Relaxed structures from a DFT study of SiH3SiH2 adsorbed on Ni/Si-terminated NiSi(111) precovered with 2.6 Si per nm²

They can include metastable forms and reference structures, such as a clean host or a free molecule. Learned potentials proposed many of the starting structures, and made any amorphous part.

A slab (H5Ni42Si53), relaxed in rev-vdW-DF2 with the first 51 atoms held:
100
Lattice="12.2077 0 0 -3.6401 9.4845 0 0 0 27.5" pbc="T T F"
Si 10.925 0.632 6
Si 5.643 3.794 6
Si 0.36 6.955 6
Ni 10.224 2.833 6.214
Ni 4.942 5.995 6.214
Ni -0.341 9.156 6.214
Si 5.426 0.475 6.349
Si 0.144 3.637 6.349
Si 7.069 6.798 6.349
Si 1.746 1.488 6.425
Si 8.671 4.65 6.425
Si 3.389 7.811 6.425
Ni 3.874 2.291 6.56
Ni -1.409 5.453 6.56
Ni 5.516 8.614 6.56
Si 8.455 1.331 6.774
Si 3.172 4.492 6.774
Si -2.11 7.654 6.774
Ni 6.365 2.25 7.511
Ni 1.083 5.412 7.511
Ni 8.008 8.573 7.511
Ni -0.119 1.743 7.78
Ni 6.806 4.905 7.78
Ni 1.523 8.066 7.78
Si 9.998 2.662 8.517
Si 4.716 5.824 8.517
Si -0.567 8.985 8.517
Ni 2.372 1.702 8.731
Ni 9.297 4.863 8.731
Ni 4.015 8.025 8.731
Si 6.102 0.357 8.942
Si 4.499 2.505 8.866
Si 0.82 3.518 8.942
Si -0.783 5.667 8.866
Si 7.745 6.68 8.942
Si 6.142 8.828 8.866
Ni 8.229 1.16 9.077
Ni 2.947 4.321 9.077
Ni -2.336 7.483 9.077
Si 0.603 0.2 9.291
Si 7.528 3.361 9.291
Si 2.246 6.522 9.291
Ni 10.721 1.119 10.028
Ni 5.438 4.28 10.028
Ni 0.156 7.441 10.028
Ni 4.236 0.612 10.296
Ni -1.046 3.773 10.296
Ni 5.879 6.934 10.296
Si 2.147 1.531 11.033
Si 9.072 4.692 11.033
Si 3.789 7.854 11.033
Ni 6.746 0.559 11.202
Ni 1.446 3.731 11.229
Ni 8.379 6.893 11.237
Si 8.87 1.357 11.436
Si 5.182 2.373 11.449
Si 3.57 4.488 11.4
Si -0.092 5.549 11.445
Si -1.695 7.681 11.433
Si 6.809 8.698 11.473
Ni 0.378 0.021 11.608
Ni 7.309 3.178 11.604
Ni 2.032 6.363 11.631
Si -0.314 2.232 11.796
Si 6.64 5.39 11.788
Si 1.321 8.561 11.789
Ni 4.54 6.253 12.443
Ni 9.78 3.157 12.56
Ni -0.786 9.479 12.561
Ni 3.314 2.574 12.823
Ni -1.954 5.724 12.813
Ni 4.948 8.883 12.883
Si 6.513 0.38 13.484
Si 1.266 3.507 13.557
Si 8.18 6.67 13.57
Ni 5.704 2.494 13.735
Ni 0.458 5.644 13.727
Ni 7.348 8.788 13.745
Si 9.588 1.208 14.019
Ni -0.441 1.825 13.995
Si 7.869 2.946 14.002
Si 4.304 4.39 14.006
Ni 6.48 4.982 13.991
Si 2.633 6.139 14.014
Si -0.962 7.516 14.027
Ni 1.214 8.157 13.995
Si -2.695 9.243 13.994
Si -1.081 4.042 14.337
Si 5.766 7.158 14.309
Si 4.183 0.877 14.358
Si 2.002 1.688 14.907
Si 8.953 4.863 14.911
Si 3.628 8.11 14.927
H 6.279 0.758 17.101
Si 3.63 9.12 17.062
H 9.671 1.747 17.243
H 6.819 8.926 17.283
Si 9.395 0.374 17.761
H 3.157 8.044 17.993
H 9.414 0.407 19.256

A slab (H5Ni42Si53), relaxed in rev-vdW-DF2 with the first 51 atoms held:
100
Lattice="12.2077 0 0 -3.6401 9.4845 0 0 0 27.5" pbc="T T F"
Si 10.925 0.632 6
Si 5.643 3.794 6
Si 0.36 6.955 6
Ni 10.224 2.833 6.214
Ni 4.942 5.995 6.214
Ni -0.341 9.156 6.214
Si 5.426 0.475 6.349
Si 0.144 3.637 6.349
Si 7.069 6.798 6.349
Si 1.746 1.488 6.425
Si 8.671 4.65 6.425
Si 3.389 7.811 6.425
Ni 3.874 2.291 6.56
Ni -1.409 5.453 6.56
Ni 5.516 8.614 6.56
Si 8.455 1.331 6.774
Si 3.172 4.492 6.774
Si -2.11 7.654 6.774
Ni 6.365 2.25 7.511
Ni 1.083 5.412 7.511
Ni 8.008 8.573 7.511
Ni -0.119 1.743 7.78
Ni 6.806 4.905 7.78
Ni 1.523 8.066 7.78
Si 9.998 2.662 8.517
Si 4.716 5.824 8.517
Si -0.567 8.985 8.517
Ni 2.372 1.702 8.731
Ni 9.297 4.863 8.731
Ni 4.015 8.025 8.731
Si 6.102 0.357 8.942
Si 4.499 2.505 8.866
Si 0.82 3.518 8.942
Si -0.783 5.667 8.866
Si 7.745 6.68 8.942
Si 6.142 8.828 8.866
Ni 8.229 1.16 9.077
Ni 2.947 4.321 9.077
Ni -2.336 7.483 9.077
Si 0.603 0.2 9.291
Si 7.528 3.361 9.291
Si 2.246 6.522 9.291
Ni 10.721 1.119 10.028
Ni 5.438 4.28 10.028
Ni 0.156 7.441 10.028
Ni 4.236 0.612 10.296
Ni -1.046 3.773 10.296
Ni 5.879 6.934 10.296
Si 2.147 1.531 11.033
Si 9.072 4.692 11.033
Si 3.789 7.854 11.033
Ni 6.731 0.571 11.232
Ni 8.38 6.886 11.216
Ni 1.434 3.719 11.265
Si 8.857 1.361 11.359
Si 5.184 2.386 11.447
Si 3.578 4.513 11.428
Si -0.106 5.544 11.44
Si -1.696 7.684 11.409
Si 6.83 8.703 11.469
Ni 0.377 0.013 11.608
Ni 7.311 3.192 11.615
Ni 2.025 6.342 11.606
Si 6.622 5.402 11.807
Si 1.342 8.553 11.793
Si -0.316 2.218 11.865
Ni 9.802 3.139 12.529
Ni 4.509 6.308 12.534
Ni -0.753 9.477 12.512
Ni 3.313 2.569 12.813
Ni -1.989 5.756 12.79
Ni 4.948 8.88 12.808
Si 6.551 0.377 13.573
Si 1.248 3.531 13.61
Si 8.184 6.722 13.568
Ni 5.719 2.515 13.722
Ni 0.429 5.672 13.722
Si 9.438 1.243 13.843
Ni 7.351 8.878 13.853
Si -2.644 9.322 13.925
Si 7.863 3.088 14.007
Si 4.289 4.377 14.023
Ni 6.446 5.057 14.024
Si 2.597 6.131 13.985
Si -0.991 7.542 14.009
Ni 1.19 8.172 14
Ni -0.596 1.941 14.173
Si 4.201 0.897 14.321
Si -1.191 4.186 14.313
Si 5.786 7.241 14.368
Si 2.049 1.728 14.945
Si 3.606 8.058 14.961
Si 8.871 4.998 15.065
Si 10.983 0.367 15.941
H -0.649 1.879 15.891
H 9.651 0.623 16.599
H -2.15 8.473 17.034
Si 8.692 8.78 17.551
H 7.989 7.5 17.872
H 0.227 0.127 18.787

A slab (H5Ni42Si53), relaxed in rev-vdW-DF2 with the first 51 atoms held:
100
Lattice="12.2077 0 0 -3.6401 9.4845 0 0 0 27.5" pbc="T T F"
Si 10.925 0.632 6
Si 5.643 3.794 6
Si 0.36 6.955 6
Ni 10.224 2.833 6.214
Ni 4.942 5.995 6.214
Ni -0.341 9.156 6.214
Si 5.426 0.475 6.349
Si 0.144 3.637 6.349
Si 7.069 6.798 6.349
Si 1.746 1.488 6.425
Si 8.671 4.65 6.425
Si 3.389 7.811 6.425
Ni 3.874 2.291 6.56
Ni -1.409 5.453 6.56
Ni 5.516 8.614 6.56
Si 8.455 1.331 6.774
Si 3.172 4.492 6.774
Si -2.11 7.654 6.774
Ni 6.365 2.25 7.511
Ni 1.083 5.412 7.511
Ni 8.008 8.573 7.511
Ni -0.119 1.743 7.78
Ni 6.806 4.905 7.78
Ni 1.523 8.066 7.78
Si 9.998 2.662 8.517
Si 4.716 5.824 8.517
Si -0.567 8.985 8.517
Ni 2.372 1.702 8.731
Ni 9.297 4.863 8.731
Ni 4.015 8.025 8.731
Si 6.102 0.357 8.942
Si 4.499 2.505 8.866
Si 0.82 3.518 8.942
Si -0.783 5.667 8.866
Si 7.745 6.68 8.942
Si 6.142 8.828 8.866
Ni 8.229 1.16 9.077
Ni 2.947 4.321 9.077
Ni -2.336 7.483 9.077
Si 0.603 0.2 9.291
Si 7.528 3.361 9.291
Si 2.246 6.522 9.291
Ni 10.721 1.119 10.028
Ni 5.438 4.28 10.028
Ni 0.156 7.441 10.028
Ni 4.236 0.612 10.296
Ni -1.046 3.773 10.296
Ni 5.879 6.934 10.296
Si 2.147 1.531 11.033
Si 9.072 4.692 11.033
Si 3.789 7.854 11.033
Ni 6.729 0.569 11.229
Ni 1.454 3.732 11.237
Ni 8.388 6.882 11.202
Si 8.853 1.327 11.4
Si 5.19 2.388 11.445
Si 3.587 4.52 11.433
Si -1.695 7.68 11.437
Si 6.825 8.696 11.449
Si -0.117 5.536 11.473
Ni 0.384 0.016 11.604
Ni 7.314 3.201 11.631
Ni 2.02 6.344 11.608
Si -0.285 2.228 11.788
Si 6.603 5.399 11.789
Si 1.328 8.555 11.796
Ni 9.823 3.091 12.443
Ni 4.497 6.318 12.561
Ni -0.785 9.48 12.56
Ni 3.329 2.562 12.813
Ni 4.957 8.897 12.823
Ni -1.977 5.721 12.883
Si 8.156 6.703 13.484
Si 6.549 0.345 13.557
Si 1.255 3.509 13.57
Ni 5.741 2.483 13.728
Ni 0.423 5.627 13.745
Ni 7.347 8.817 13.735
Si 9.587 1.228 14.006
Ni -0.446 1.821 13.991
Si 7.915 2.978 14.014
Si 4.32 4.354 14.027
Ni 6.497 4.996 13.995
Si 2.587 6.082 13.994
Si -0.978 7.531 14.018
Ni 1.201 8.148 13.995
Si -2.696 9.27 14.002
Si 4.201 0.88 14.337
Si -1.16 3.997 14.309
Si 5.826 7.201 14.358
Si 2.029 1.702 14.912
Si 8.91 4.949 14.928
Si 3.645 8.011 14.907
Si 8.909 5.962 17.061
H 7.918 7.085 17.094
H -0.9 8.074 17.241
H -0.111 5.77 17.287
Si -1.176 6.702 17.763
H 8.432 4.889 17.994
H -1.157 6.739 19.258

A slab (H5Ni42Si53), relaxed in rev-vdW-DF2 with the first 51 atoms held:
100
Lattice="12.2077 0 0 -3.6401 9.4845 0 0 0 27.5" pbc="T T F"
Si 10.925 0.632 6
Si 5.643 3.794 6
Si 0.36 6.955 6
Ni 10.224 2.833 6.214
Ni 4.942 5.995 6.214
Ni -0.341 9.156 6.214
Si 5.426 0.475 6.349
Si 0.144 3.637 6.349
Si 7.069 6.798 6.349
Si 1.746 1.488 6.425
Si 8.671 4.65 6.425
Si 3.389 7.811 6.425
Ni 3.874 2.291 6.56
Ni -1.409 5.453 6.56
Ni 5.516 8.614 6.56
Si 8.455 1.331 6.774
Si 3.172 4.492 6.774
Si -2.11 7.654 6.774
Ni 6.365 2.25 7.511
Ni 1.083 5.412 7.511
Ni 8.008 8.573 7.511
Ni -0.119 1.743 7.78
Ni 6.806 4.905 7.78
Ni 1.523 8.066 7.78
Si 9.998 2.662 8.517
Si 4.716 5.824 8.517
Si -0.567 8.985 8.517
Ni 2.372 1.702 8.731
Ni 9.297 4.863 8.731
Ni 4.015 8.025 8.731
Si 6.102 0.357 8.942
Si 4.499 2.505 8.866
Si 0.82 3.518 8.942
Si -0.783 5.667 8.866
Si 7.745 6.68 8.942
Si 6.142 8.828 8.866
Ni 8.229 1.16 9.077
Ni 2.947 4.321 9.077
Ni -2.336 7.483 9.077
Si 0.603 0.2 9.291
Si 7.528 3.361 9.291
Si 2.246 6.522 9.291
Ni 10.721 1.119 10.028
Ni 5.438 4.28 10.028
Ni 0.156 7.441 10.028
Ni 4.236 0.612 10.296
Ni -1.046 3.773 10.296
Ni 5.879 6.934 10.296
Si 2.147 1.531 11.033
Si 9.072 4.692 11.033
Si 3.789 7.854 11.033
Ni 6.728 0.568 11.23
Ni 1.455 3.732 11.234
Ni 8.389 6.882 11.204
Si 8.852 1.324 11.4
Si 5.191 2.387 11.445
Si 3.587 4.517 11.431
Si -1.693 7.676 11.441
Si 6.825 8.696 11.446
Si -0.116 5.535 11.474
Ni 0.385 0.015 11.602
Ni 7.316 3.2 11.632
Ni 2.02 6.342 11.607
Si -0.284 2.228 11.785
Si 6.606 5.399 11.791
Si 1.329 8.553 11.798
Ni 9.823 3.089 12.44
Ni 4.499 6.314 12.553
Ni -0.782 9.477 12.554
Ni 3.33 2.561 12.813
Ni 4.958 8.895 12.823
Ni -1.974 5.722 12.888
Si 8.158 6.704 13.488
Si 6.55 0.343 13.559
Si 1.259 3.509 13.567
Ni 5.741 2.48 13.728
Ni 0.426 5.626 13.745
Ni 7.349 8.813 13.73
Si 9.59 1.224 14.008
Ni -0.442 1.817 13.985
Si 7.916 2.969 14.014
Si 4.322 4.355 14.027
Ni 6.5 4.995 14
Si 2.591 6.086 13.991
Si -0.976 7.53 14.041
Ni 1.201 8.147 14
Si -2.691 9.269 13.993
Si 4.199 0.877 14.334
Si -1.155 3.99 14.303
Si 5.822 7.197 14.347
Si 2.026 1.702 14.911
Si 8.901 4.945 14.922
Si 3.645 8.013 14.916
H 8.731 8.995 16.987
Si 9.095 5.819 17.109
H 6.606 7.847 17.303
H -1.642 5.937 17.376
Si 8.054 7.852 17.667
H 8.557 4.734 17.993
H 8.181 8.03 19.147
